Relaxed structures: Immm Rb2PtS2(011) on C2/m As2Te3(201)

7 cells of Rb2PtS2(011) on 3 of As2Te3(201), with [01-1] along [010]; the film is strained by +1.1% and −1.0% in the plane and +0.2% along its normal. The learned potential PET-MAD placed the film on the substrate, for up to three pairs of terminations. DFT then relaxed up to 6 Å on each side of the interface, with the rest of the substrate held and the rest of the film rigid, and the same atoms of each slab alone.

The interface (48 As, 28 Pt, 56 Rb, 56 S and 72 Te atoms), relaxed in r2SCAN+rVV10:
260
Lattice="-12.0649 0 0 -6.0325 -12.8839 0 0 0 60.48" pbc="T T F"
Te -14.069 -12.171 7.712
Te -10.047 -12.171 7.712
Te -6.025 -12.171 7.712
Te -16.081 -8.785 8.27
Te -12.059 -8.785 8.27
Te -8.037 -8.785 8.27
Te -14.081 -5.152 8.97
Te -10.06 -5.152 8.97
Te -6.038 -5.152 8.97
As -12.053 -1.547 9.015
As -8.032 -1.547 9.015
As -4.01 -1.547 9.015
As -16.088 -11.185 9.555
As -12.067 -11.185 9.555
As -8.045 -11.185 9.555
As -14.078 -8.048 10.151
As -10.057 -8.048 10.151
As -6.035 -8.048 10.151
As -12.061 -4.759 10.752
As -8.04 -4.759 10.752
As -4.018 -4.759 10.752
Te -10.043 -1.137 10.758
Te -6.021 -1.137 10.758
Te -2 -1.137 10.758
Te -14.07 -10.426 11.446
Te -10.048 -10.426 11.446
Te -6.026 -10.426 11.446
Te -12.059 -7.056 12.039
Te -8.038 -7.056 12.039
Te -4.016 -7.056 12.039
Te -10.054 -3.829 13.359
Te -6.032 -3.829 13.359
Te -2.011 -3.829 13.359
Te -12.065 -0.462 14.002
Te -8.043 -0.462 14.002
Te -4.022 -0.462 14.002
As -14.076 -6.161 14.597
As -10.054 -6.161 14.597
As -6.032 -6.161 14.597
Te -16.087 -9.829 14.743
Te -12.065 -9.829 14.743
Te -8.043 -9.829 14.743
As -12.065 -2.903 15.28
As -8.043 -2.903 15.28
As -4.022 -2.903 15.28
As -16.087 -12.614 15.851
As -12.065 -12.614 15.851
As -8.043 -12.614 15.851
Te -12.065 -5.688 16.388
Te -8.043 -5.688 16.388
Te -4.022 -5.688 16.388
As -14.076 -9.356 16.534
As -10.054 -9.356 16.534
As -6.032 -9.356 16.534
Te -10.054 -2.171 17.129
Te -6.032 -2.171 17.129
Te -2.011 -2.171 17.129
Te -14.076 -11.688 17.772
Te -10.054 -11.688 17.772
Te -6.032 -11.688 17.772
Te -12.065 -8.456 19.04
Te -8.043 -8.456 19.04
Te -4.022 -8.456 19.04
Te -14.076 -5.089 19.683
Te -10.054 -5.089 19.683
Te -6.032 -5.089 19.683
As -16.087 -10.788 20.278
As -12.065 -10.788 20.278
As -8.043 -10.788 20.278
Te -12.065 -1.572 20.424
Te -8.043 -1.572 20.424
Te -4.022 -1.572 20.424
As -14.076 -7.53 20.961
As -10.054 -7.53 20.961
As -6.032 -7.53 20.961
As -12.065 -4.357 21.532
As -8.043 -4.357 21.532
As -4.022 -4.357 21.532
Te -14.076 -10.315 22.069
Te -10.054 -10.315 22.069
Te -6.032 -10.315 22.069
As -10.054 -1.099 22.214
As -6.032 -1.099 22.214
As -2.011 -1.099 22.214
Te -12.065 -6.798 22.81
Te -8.043 -6.798 22.81
Te -4.022 -6.798 22.81
Te -10.054 -3.431 23.453
Te -6.032 -3.431 23.453
Te -2.011 -3.431 23.453
Te -12.068 -0.212 24.763
Te -8.036 -0.216 24.75
Te -4.015 -0.207 24.76
Te -16.057 -9.742 25.337
Te -12.055 -9.709 25.336
Te -8.095 -9.72 25.329
Te -14.066 -6.247 25.933
Te -10.062 -6.248 25.892
Te -6.007 -6.245 25.898
As -12.09 -2.524 26.009
As -8.022 -2.524 26.006
As -4.025 -2.522 26.027
As -12.062 -12.121 26.614
As -8.056 -12.115 26.649
As -16.094 -12.125 26.707
As -6.04 -9.003 27.119
As -14.059 -8.984 27.188
As -10.058 -8.892 27.242
As -12.047 -5.695 27.631
As -8.037 -5.696 27.579
As -4.014 -5.748 27.635
Te -10.055 -2.085 27.783
Te -6.02 -2.064 27.805
Te -2.035 -2.053 27.812
Te -14.053 -11.394 28.506
Te -6.032 -11.37 28.527
Te -10.063 -11.333 28.48
Te -4.064 -8.006 28.933
Te -7.99 -7.884 28.977
Te -12.095 -7.843 29.11
Rb -3.65 -3.353 31.426
Rb -9.675 -5.211 31.472
Rb -9.626 -1.447 31.606
Rb -15.765 -10.63 31.71
Rb -9.615 -12.581 31.811
Rb -9.725 -8.925 31.87
Rb -3.543 -6.917 32.125
S -12.991 -12.518 32.315
S -6.993 -10.661 32.343
S -12.951 -5.146 32.266
S -6.939 -3.336 32.275
S -0.89 -1.488 32.254
S -13.04 -8.872 32.366
S -7.001 -6.994 32.402
Pt -6.076 -12.524 33.509
Pt -12.125 -7.002 33.528
Pt -12.064 -3.318 33.484
Pt -6.061 -1.486 33.505
Pt -12.132 -10.695 33.571
Pt -6.111 -8.836 33.593
Pt -6.081 -5.155 33.562
S -11.176 -5.161 34.696
S -5.117 -3.309 34.693
S -11.172 -1.476 34.699
S -11.204 -12.542 34.755
S -5.186 -10.699 34.755
S -11.256 -8.836 34.792
S -5.233 -6.993 34.845
Rb -14.515 -12.534 35.324
Rb -2.418 -5.136 35.34
Rb -8.475 -3.325 35.284
Rb -2.42 -1.488 35.3
Rb -8.493 -10.683 35.361
Rb -14.537 -8.859 35.381
Rb -8.52 -6.994 35.357
Rb -17.493 -12.521 37.551
Rb -11.461 -10.681 37.551
Rb -5.428 -8.84 37.551
Rb -11.461 -7 37.551
Rb -5.428 -5.159 37.551
Rb -11.461 -3.318 37.551
Rb -5.428 -1.478 37.551
S -8.729 -12.527 38.131
S -14.762 -10.687 38.131
S -8.729 -8.846 38.131
S -14.762 -7.005 38.131
S -8.729 -5.165 38.131
S -2.697 -3.324 38.131
S -8.729 -1.484 38.131
Pt -13.865 -12.529 39.355
Pt -7.833 -10.688 39.355
Pt -13.865 -8.848 39.355
Pt -7.833 -7.007 39.355
Pt -13.865 -5.167 39.355
Pt -7.833 -3.326 39.355
Pt -1.8 -1.485 39.355
S -6.94 -12.528 40.578
S -12.972 -10.688 40.578
S -6.94 -8.847 40.578
S -12.972 -7.007 40.578
S -6.94 -5.166 40.578
S -12.972 -3.325 40.578
S -6.94 -1.485 40.578
Rb -10.239 -12.533 41.159
Rb -16.272 -10.693 41.159
Rb -10.239 -8.852 41.159
Rb -4.207 -7.012 41.159
Rb -10.239 -5.171 41.159
Rb -4.207 -3.331 41.159
Rb -10.239 -1.49 41.159
Rb -13.212 -12.521 43.396
Rb -7.179 -10.681 43.396
Rb -13.212 -8.84 43.396
Rb -7.179 -7 43.396
Rb -13.212 -5.159 43.396
Rb -7.179 -3.318 43.396
Rb -1.147 -1.478 43.396
S -16.513 -12.527 43.976
S -10.48 -10.687 43.976
S -4.448 -8.846 43.976
S -10.48 -7.005 43.976
S -4.448 -5.165 43.976
S -10.48 -3.324 43.976
S -4.448 -1.484 43.976
Pt -9.584 -12.529 45.2
Pt -15.616 -10.688 45.2
Pt -9.584 -8.848 45.2
Pt -3.551 -7.007 45.2
Pt -9.584 -5.167 45.2
Pt -3.551 -3.326 45.2
Pt -9.584 -1.485 45.2
S -14.723 -12.528 46.424
S -8.691 -10.688 46.424
S -14.723 -8.847 46.424
S -8.691 -7.007 46.424
S -2.658 -5.166 46.424
S -8.691 -3.325 46.424
S -2.658 -1.485 46.424
Rb -5.958 -12.533 47.004
Rb -11.99 -10.693 47.004
Rb -5.958 -8.852 47.004
Rb -11.99 -7.012 47.004
Rb -5.958 -5.171 47.004
Rb -11.99 -3.331 47.004
Rb -5.958 -1.49 47.004
Rb -8.951 -12.532 49.197
Rb -14.983 -10.692 49.197
Rb -8.951 -8.851 49.197
Rb -14.983 -7.011 49.197
Rb -8.951 -5.17 49.197
Rb -2.918 -3.33 49.197
Rb -8.951 -1.489 49.197
S -12.257 -12.534 49.824
S -6.225 -10.694 49.824
S -12.257 -8.853 49.824
S -6.225 -7.013 49.824
S -12.257 -5.172 49.824
S -6.225 -3.332 49.824
S -12.257 -1.491 49.824
Pt -17.368 -12.536 51.029
Pt -11.335 -10.695 51.029
Pt -5.303 -8.855 51.029
Pt -11.335 -7.014 51.029
Pt -5.303 -5.174 51.029
Pt -11.335 -3.333 51.029
Pt -5.303 -1.492 51.029
S -10.454 -12.534 52.253
S -16.486 -10.694 52.253
S -10.454 -8.853 52.253
S -4.422 -7.013 52.253
S -10.454 -5.172 52.253
S -4.422 -3.331 52.253
S -10.454 -1.491 52.253
Rb -13.803 -12.543 52.774
Rb -7.771 -10.702 52.774
Rb -13.803 -8.862 52.774
Rb -7.771 -7.021 52.774
Rb -13.803 -5.181 52.774
Rb -7.771 -3.34 52.774
Rb -1.738 -1.5 52.774

The strained slab of Immm Rb2PtS2(011) alone (28 Pt, 56 Rb and 56 S atoms), relaxed in r2SCAN+rVV10:
140
Lattice="-12.0649 0 0 -6.0325 -12.8839 0 0 0 34.56" pbc="T T F"
Rb -9.661 -12.522 6.826
Rb -15.694 -10.682 6.825
Rb -9.663 -8.841 6.827
Rb -3.629 -6.997 6.828
Rb -9.659 -5.158 6.827
Rb -3.626 -3.32 6.825
Rb -9.66 -1.48 6.825
S -13.007 -12.521 7.288
S -6.976 -10.68 7.289
S -13.009 -8.84 7.289
S -6.975 -7 7.289
S -13.006 -5.159 7.288
S -6.973 -3.318 7.286
S -0.941 -1.478 7.287
Pt -6.09 -12.521 8.523
Pt -12.123 -10.681 8.523
Pt -6.09 -8.84 8.524
Pt -12.122 -7 8.523
Pt -6.09 -5.159 8.523
Pt -12.121 -3.318 8.523
Pt -6.089 -1.478 8.522
S -11.213 -12.521 9.743
S -5.181 -10.681 9.744
S -11.215 -8.84 9.744
S -5.182 -7 9.744
S -11.212 -5.159 9.743
S -5.179 -3.319 9.742
S -11.212 -1.478 9.743
Rb -14.504 -12.523 10.357
Rb -8.473 -10.682 10.357
Rb -14.508 -8.842 10.355
Rb -8.474 -7.002 10.356
Rb -2.438 -5.162 10.358
Rb -8.47 -3.32 10.357
Rb -2.439 -1.479 10.355
Rb -17.496 -12.52 12.553
Rb -11.464 -10.68 12.553
Rb -5.431 -8.839 12.553
Rb -11.464 -6.998 12.553
Rb -5.431 -5.158 12.553
Rb -11.464 -3.317 12.553
Rb -5.431 -1.477 12.553
S -8.732 -12.526 13.133
S -14.764 -10.685 13.133
S -8.732 -8.845 13.133
S -14.764 -7.004 13.133
S -8.732 -5.164 13.133
S -2.699 -3.323 13.133
S -8.732 -1.483 13.133
Pt -13.868 -12.528 14.357
Pt -7.835 -10.687 14.357
Pt -13.868 -8.847 14.357
Pt -7.835 -7.006 14.357
Pt -13.868 -5.165 14.357
Pt -7.835 -3.325 14.357
Pt -1.803 -1.484 14.357
S -6.943 -12.527 15.581
S -12.975 -10.687 15.581
S -6.943 -8.846 15.581
S -12.975 -7.005 15.581
S -6.943 -5.165 15.581
S -12.975 -3.324 15.581
S -6.943 -1.484 15.581
Rb -10.242 -12.532 16.161
Rb -16.274 -10.692 16.161
Rb -10.242 -8.851 16.161
Rb -4.21 -7.011 16.161
Rb -10.242 -5.17 16.161
Rb -4.21 -3.329 16.161
Rb -10.242 -1.489 16.161
Rb -13.214 -12.52 18.398
Rb -7.182 -10.68 18.398
Rb -13.215 -8.839 18.398
Rb -7.182 -6.998 18.398
Rb -13.214 -5.158 18.398
Rb -7.182 -3.317 18.398
Rb -1.15 -1.477 18.398
S -16.515 -12.526 18.978
S -10.483 -10.685 18.978
S -4.45 -8.845 18.978
S -10.483 -7.004 18.978
S -4.45 -5.164 18.978
S -10.483 -3.323 18.978
S -4.45 -1.483 18.978
Pt -9.586 -12.528 20.203
Pt -15.619 -10.687 20.203
Pt -9.586 -8.847 20.203
Pt -3.554 -7.006 20.203
Pt -9.586 -5.165 20.203
Pt -3.554 -3.325 20.203
Pt -9.586 -1.484 20.203
S -14.726 -12.527 21.426
S -8.694 -10.687 21.426
S -14.726 -8.846 21.426
S -8.693 -7.005 21.426
S -2.661 -5.165 21.426
S -8.693 -3.324 21.426
S -2.661 -1.484 21.426
Rb -5.961 -12.532 22.007
Rb -11.993 -10.692 22.007
Rb -5.961 -8.851 22.007
Rb -11.993 -7.011 22.007
Rb -5.961 -5.17 22.007
Rb -11.993 -3.329 22.007
Rb -5.961 -1.489 22.007
Rb -8.954 -12.531 24.2
Rb -14.986 -10.691 24.2
Rb -8.954 -8.85 24.2
Rb -14.986 -7.01 24.2
Rb -8.954 -5.169 24.2
Rb -2.921 -3.329 24.2
Rb -8.954 -1.488 24.2
S -12.26 -12.533 24.826
S -6.227 -10.693 24.826
S -12.26 -8.852 24.826
S -6.227 -7.011 24.826
S -12.26 -5.171 24.826
S -6.227 -3.33 24.826
S -12.26 -1.49 24.826
Pt -17.37 -12.535 26.031
Pt -11.338 -10.694 26.031
Pt -5.306 -8.854 26.031
Pt -11.338 -7.013 26.031
Pt -5.306 -5.172 26.031
Pt -11.338 -3.332 26.031
Pt -5.305 -1.491 26.031
S -10.457 -12.533 27.256
S -16.489 -10.692 27.256
S -10.457 -8.852 27.256
S -4.424 -7.011 27.256
S -10.457 -5.171 27.256
S -4.424 -3.33 27.256
S -10.457 -1.49 27.256
Rb -13.806 -12.542 27.776
Rb -7.773 -10.701 27.776
Rb -13.806 -8.861 27.776
Rb -7.773 -7.02 27.776
Rb -13.806 -5.18 27.776
Rb -7.773 -3.339 27.776
Rb -1.741 -1.498 27.776
